Relaxed structures: Rb2LiIrBr6

Biaxial strain was applied to Rb2LiIrBr6 in the (11-20) plane. Positive strain is tensile. Indices refer to the conventional cell of the ordered crystal (P-3m1). The atoms and the rest of the lattice relaxed, so that the only stress is the imposed one.

Rb2LiIrBr6 (P-3m1), relaxed in LDA (Quantum ESPRESSO):
{"group": "P-3m1", "cell": {"a": 7.1, "c": 6.185}, "sites": [["Br", "6i", 0.1642, 0.3284, 0.2694], ["Ir", "1b", 0, 0, 0.5], ["Li", "1a", 0, 0, 0], ["Rb", "2d", "1/3", "2/3", 0.7195]]}

Rb2LiIrBr6 (P-3m1), relaxed in r2SCAN+SOC (our DFT code):
{"group": "P-3m1", "cell": {"a": 7.4, "c": 6.444}, "sites": [["Br", "6i", 0.1595, 0.3191, 0.2725], ["Ir", "1b", 0, 0, 0.5], ["Li", "1a", 0, 0, 0], ["Rb", "2d", "1/3", "2/3", 0.7124]]}

Rb2LiIrBr6 (P-3m1), relaxed in HSE06 (our DFT code):
{"group": "P-3m1", "cell": {"a": 7.473, "c": 6.534}, "sites": [["Br", "6i", 0.1561, 0.3122, 0.2752], ["Ir", "1b", 0, 0, 0.5], ["Li", "1a", 0, 0, 0], ["Rb", "2d", "1/3", "2/3", 0.6998]]}

Rb2LiIrBr6 (P-3m1), -2.4% biaxial strain in the (11-20) plane, relaxed in r2SCAN (our DFT code):
{"group": "C2/m", "cell": {"a": 12.503, "b": 7.489, "c": 6.288, "beta": 90.0}, "sites": [["Br", "4i", 0.1631, 0, 0.2684], ["Br", "8j", 0.0818, 0.2386, 0.7283], ["Ir", "2c", 0, 0, 0.5], ["Li", "2a", 0, 0, 0], ["Rb", "4i", 0.1656, 0.5, 0.2755]]}

Rb2LiIrBr6 (P-3m1), -2.4% biaxial strain in the (11-20) plane, relaxed in PBEsol (our DFT code):
{"group": "C2/m", "cell": {"a": 12.332, "b": 7.391, "c": 6.263, "beta": 90.0}, "sites": [["Br", "4i", 0.1637, 0, 0.2689], ["Br", "8j", 0.082, 0.2392, 0.7277], ["Ir", "2c", 0, 0, 0.5], ["Li", "2a", 0, 0, 0], ["Rb", "4i", 0.1657, 0.5, 0.2829]]}

Rb2LiIrBr6 (P-3m1), -2.4% biaxial strain in the (11-20) plane, relaxed in r2SCAN+SOC (our DFT code):
{"group": "C2/m", "cell": {"a": 12.509, "b": 7.492, "c": 6.289, "beta": 90.0}, "sites": [["Br", "4i", 0.1633, 0, 0.2681], ["Br", "8j", 0.0819, 0.2388, 0.7287], ["Ir", "2c", 0, 0, 0.5], ["Li", "2a", 0, 0, 0], ["Rb", "4i", 0.1656, 0.5, 0.2751]]}

Rb2LiIrBr6 (P-3m1), -2.4% biaxial strain in the (11-20) plane, relaxed in HSE06 (our DFT code):
{"group": "C2/m", "cell": {"a": 12.637, "b": 7.567, "c": 6.383, "beta": 90.0}, "sites": [["Br", "4i", 0.1598, 0, 0.2706], ["Br", "8j", 0.0802, 0.2335, 0.7263], ["Ir", "2c", 0, 0, 0.5], ["Li", "2a", 0, 0, 0], ["Rb", "4i", 0.1658, 0.5, 0.2887]]}

Rb2LiIrBr6 (P-3m1), -2.4% biaxial strain in the (11-20) plane, relaxed in rev-vdW-DF2 (CP2K):
{"group": "C2/m", "cell": {"a": 12.416, "b": 7.446, "c": 6.216, "beta": 90.0}, "sites": [["Br", "4i", 0.166, 0, 0.2663], ["Br", "8j", 0.0832, 0.2429, 0.73], ["Ir", "2c", 0, 0, 0.5], ["Li", "2a", 0, 0, 0], ["Rb", "4i", 0.1652, 0.5, 0.2664]]}

Rb2LiIrBr6 (P-3m1), -1.2% biaxial strain in the (11-20) plane, relaxed in r2SCAN (our DFT code):
{"group": "C2/m", "cell": {"a": 12.656, "b": 7.437, "c": 6.365, "beta": 90.0}, "sites": [["Br", "4i", 0.1612, 0, 0.2706], ["Br", "8j", 0.0807, 0.2389, 0.7278], ["Ir", "2c", 0, 0, 0.5], ["Li", "2a", 0, 0, 0], ["Rb", "4i", 0.1662, 0.5, 0.2815]]}

Rb2LiIrBr6 (P-3m1), -1.2% biaxial strain in the (11-20) plane, relaxed in PBEsol (our DFT code):
{"group": "C2/m", "cell": {"a": 12.483, "b": 7.338, "c": 6.34, "beta": 90.0}, "sites": [["Br", "4i", 0.1617, 0, 0.2711], ["Br", "8j", 0.0809, 0.2396, 0.7272], ["Ir", "2c", 0, 0, 0.5], ["Li", "2a", 0, 0, 0], ["Rb", "4i", 0.1663, 0.5, 0.289]]}

Rb2LiIrBr6 (P-3m1), -1.2% biaxial strain in the (11-20) plane, relaxed in r2SCAN+SOC (our DFT code):
{"group": "C2/m", "cell": {"a": 12.663, "b": 7.441, "c": 6.367, "beta": 90.0}, "sites": [["Br", "4i", 0.1614, 0, 0.2702], ["Br", "8j", 0.0808, 0.2392, 0.7282], ["Ir", "2c", 0, 0, 0.5], ["Li", "2a", 0, 0, 0], ["Rb", "4i", 0.1662, 0.5, 0.2811]]}

Rb2LiIrBr6 (P-3m1), -1.2% biaxial strain in the (11-20) plane, relaxed in HSE06 (our DFT code):
{"group": "C2/m", "cell": {"a": 12.793, "b": 7.517, "c": 6.461, "beta": 90.0}, "sites": [["Br", "4i", 0.1579, 0, 0.2728], ["Br", "8j", 0.0791, 0.2338, 0.7256], ["Ir", "2c", 0, 0, 0.5], ["Li", "2a", 0, 0, 0], ["Rb", "4i", 0.1663, 0.5, 0.2948]]}

Rb2LiIrBr6 (P-3m1), -1.2% biaxial strain in the (11-20) plane, relaxed in rev-vdW-DF2 (CP2K):
{"group": "C2/m", "cell": {"a": 12.569, "b": 7.39, "c": 6.292, "beta": 90.0}, "sites": [["Br", "4i", 0.1641, 0, 0.2684], ["Br", "8j", 0.0822, 0.2433, 0.7296], ["Ir", "2c", 0, 0, 0.5], ["Li", "2a", 0, 0, 0], ["Rb", "4i", 0.166, 0.5, 0.2706]]}

Rb2LiIrBr6 (P-3m1), +1.2% biaxial strain in the (11-20) plane, relaxed in r2SCAN (our DFT code):
{"group": "C2/m", "cell": {"a": 12.964, "b": 7.362, "c": 6.52, "beta": 90.0}, "sites": [["Br", "4i", 0.1576, 0, 0.2753], ["Br", "8j", 0.0786, 0.239, 0.7264], ["Ir", "2c", 0, 0, 0.5], ["Li", "2a", 0, 0, 0], ["Rb", "4i", 0.1669, 0.5, 0.2947]]}

Rb2LiIrBr6 (P-3m1), +1.2% biaxial strain in the (11-20) plane, relaxed in PBEsol (our DFT code):
{"group": "C2/m", "cell": {"a": 12.787, "b": 7.26, "c": 6.494, "beta": 90.0}, "sites": [["Br", "4i", 0.1579, 0, 0.2758], ["Br", "8j", 0.0788, 0.2395, 0.7259], ["Ir", "2c", 0, 0, 0.5], ["Li", "2a", 0, 0, 0], ["Rb", "4i", 0.1669, 0.5, 0.302]]}

Rb2LiIrBr6 (P-3m1), +1.2% biaxial strain in the (11-20) plane, relaxed in r2SCAN+SOC (our DFT code):
{"group": "C2/m", "cell": {"a": 12.97, "b": 7.366, "c": 6.521, "beta": 90.0}, "sites": [["Br", "4i", 0.1578, 0, 0.2749], ["Br", "8j", 0.0787, 0.2393, 0.7268], ["Ir", "2c", 0, 0, 0.5], ["Li", "2a", 0, 0, 0], ["Rb", "4i", 0.1669, 0.5, 0.2943]]}

Rb2LiIrBr6 (P-3m1), +1.2% biaxial strain in the (11-20) plane, relaxed in HSE06 (our DFT code):
{"group": "C2/m", "cell": {"a": 13.104, "b": 7.441, "c": 6.618, "beta": 90.0}, "sites": [["Br", "4i", 0.1543, 0, 0.2778], ["Br", "8j", 0.0768, 0.2341, 0.7241], ["Ir", "2c", 0, 0, 0.5], ["Li", "2a", 0, 0, 0], ["Rb", "4i", 0.1667, 0.5, 0.3076]]}

Rb2LiIrBr6 (P-3m1), +1.2% biaxial strain in the (11-20) plane, relaxed in rev-vdW-DF2 (CP2K):
{"group": "C2/m", "cell": {"a": 12.874, "b": 7.308, "c": 6.445, "beta": 90.0}, "sites": [["Br", "4i", 0.1605, 0, 0.2731], ["Br", "8j", 0.0801, 0.2434, 0.7286], ["Ir", "2c", 0, 0, 0.5], ["Li", "2a", 0, 0, 0], ["Rb", "4i", 0.1671, 0.5, 0.2814]]}

Rb2LiIrBr6 (P-3m1), +2.4% biaxial strain in the (11-20) plane, relaxed in r2SCAN (our DFT code):
{"group": "C2/m", "cell": {"a": 13.117, "b": 7.336, "c": 6.597, "beta": 90.0}, "sites": [["Br", "4i", 0.1559, 0, 0.2779], ["Br", "8j", 0.0774, 0.2388, 0.7256], ["Ir", "2c", 0, 0, 0.5], ["Li", "2a", 0, 0, 0], ["Rb", "4i", 0.1669, 0.5, 0.3017]]}

Rb2LiIrBr6 (P-3m1), +2.4% biaxial strain in the (11-20) plane, relaxed in PBEsol (our DFT code):
{"group": "C2/m", "cell": {"a": 12.938, "b": 7.231, "c": 6.571, "beta": 90.0}, "sites": [["Br", "4i", 0.1562, 0, 0.2784], ["Br", "8j", 0.0776, 0.2394, 0.7252], ["Ir", "2c", 0, 0, 0.5], ["Li", "2a", 0, 0, 0], ["Rb", "4i", 0.1668, 0.5, 0.3086]]}

Rb2LiIrBr6 (P-3m1), +2.4% biaxial strain in the (11-20) plane, relaxed in LDA (Quantum ESPRESSO):
{"group": "C2/m", "cell": {"a": 12.593, "b": 7.025, "c": 6.333, "beta": 90.0}, "sites": [["Br", "4i", 0.1605, 0, 0.2742], ["Br", "8j", 0.08, 0.2459, 0.7298], ["Ir", "2c", 0, 0, 0.5], ["Li", "2a", 0, 0, 0], ["Rb", "4i", 0.1671, 0.5, 0.2944]]}

Rb2LiIrBr6 (P-3m1), +2.4% biaxial strain in the (11-20) plane, relaxed in r2SCAN+SOC (our DFT code):
{"group": "C2/m", "cell": {"a": 13.124, "b": 7.339, "c": 6.598, "beta": 90.0}, "sites": [["Br", "4i", 0.1561, 0, 0.2775], ["Br", "8j", 0.0775, 0.2391, 0.726], ["Ir", "2c", 0, 0, 0.5], ["Li", "2a", 0, 0, 0], ["Rb", "4i", 0.1669, 0.5, 0.3013]]}

Rb2LiIrBr6 (P-3m1), +2.4% biaxial strain in the (11-20) plane, relaxed in HSE06 (our DFT code):
{"group": "C2/m", "cell": {"a": 13.259, "b": 7.414, "c": 6.696, "beta": 90.0}, "sites": [["Br", "4i", 0.1528, 0, 0.2808], ["Br", "8j", 0.0755, 0.2341, 0.7233], ["Ir", "2c", 0, 0, 0.5], ["Li", "2a", 0, 0, 0], ["Rb", "4i", 0.1665, 0.5, 0.3141]]}

Rb2LiIrBr6 (P-3m1), +2.4% biaxial strain in the (11-20) plane, relaxed in rev-vdW-DF2 (CP2K):
{"group": "C2/m", "cell": {"a": 13.027, "b": 7.277, "c": 6.522, "beta": 90.0}, "sites": [["Br", "4i", 0.1588, 0, 0.2755], ["Br", "8j", 0.0791, 0.2433, 0.7279], ["Ir", "2c", 0, 0, 0.5], ["Li", "2a", 0, 0, 0], ["Rb", "4i", 0.1673, 0.5, 0.2868]]}

Rb2LiIrBr6 (P-3m1), +2.4% biaxial strain in the (11-20) plane, other dimensions held, relaxed in r2SCAN (our DFT code):
{"group": "C2/m", "cell": {"a": 13.117, "b": 7.396, "c": 6.597, "beta": 90.0}, "sites": [["Br", "4i", 0.1558, 0, 0.2776], ["Br", "8j", 0.0774, 0.2374, 0.7252], ["Ir", "2c", 0, 0, 0.5], ["Li", "2a", 0, 0, 0], ["Rb", "4i", 0.1667, 0.5, 0.3031]]}

Rb2LiIrBr6 (P-3m1), +2.4% biaxial strain in the (11-20) plane, other dimensions held, relaxed in PBEsol (our DFT code):
{"group": "C2/m", "cell": {"a": 12.938, "b": 7.295, "c": 6.571, "beta": 90.0}, "sites": [["Br", "4i", 0.156, 0, 0.278], ["Br", "8j", 0.0776, 0.2379, 0.7247], ["Ir", "2c", 0, 0, 0.5], ["Li", "2a", 0, 0, 0], ["Rb", "4i", 0.1667, 0.5, 0.3101]]}

Rb2LiIrBr6 (P-3m1), +2.4% biaxial strain in the (11-20) plane, other dimensions held, relaxed in r2SCAN+SOC (our DFT code):
{"group": "C2/m", "cell": {"a": 13.124, "b": 7.4, "c": 6.598, "beta": 90.0}, "sites": [["Br", "4i", 0.156, 0, 0.2771], ["Br", "8j", 0.0775, 0.2377, 0.7255], ["Ir", "2c", 0, 0, 0.5], ["Li", "2a", 0, 0, 0], ["Rb", "4i", 0.1668, 0.5, 0.3028]]}

Rb2LiIrBr6 (P-3m1), +2.4% biaxial strain in the (11-20) plane, other dimensions held, relaxed in HSE06 (our DFT code):
{"group": "C2/m", "cell": {"a": 13.259, "b": 7.476, "c": 6.696, "beta": 90.0}, "sites": [["Br", "4i", 0.1526, 0, 0.2803], ["Br", "8j", 0.0756, 0.2326, 0.7228], ["Ir", "2c", 0, 0, 0.5], ["Li", "2a", 0, 0, 0], ["Rb", "4i", 0.1665, 0.5, 0.3158]]}

Rb2LiIrBr6 (P-3m1), +2.4% biaxial strain in the (11-20) plane, other dimensions held, relaxed in rev-vdW-DF2 (CP2K):
{"group": "C2/m", "cell": {"a": 13.027, "b": 7.345, "c": 6.522, "beta": 90.0}, "sites": [["Br", "4i", 0.1587, 0, 0.2752], ["Br", "8j", 0.0791, 0.2418, 0.7272], ["Ir", "2c", 0, 0, 0.5], ["Li", "2a", 0, 0, 0], ["Rb", "4i", 0.1671, 0.5, 0.2879]]}
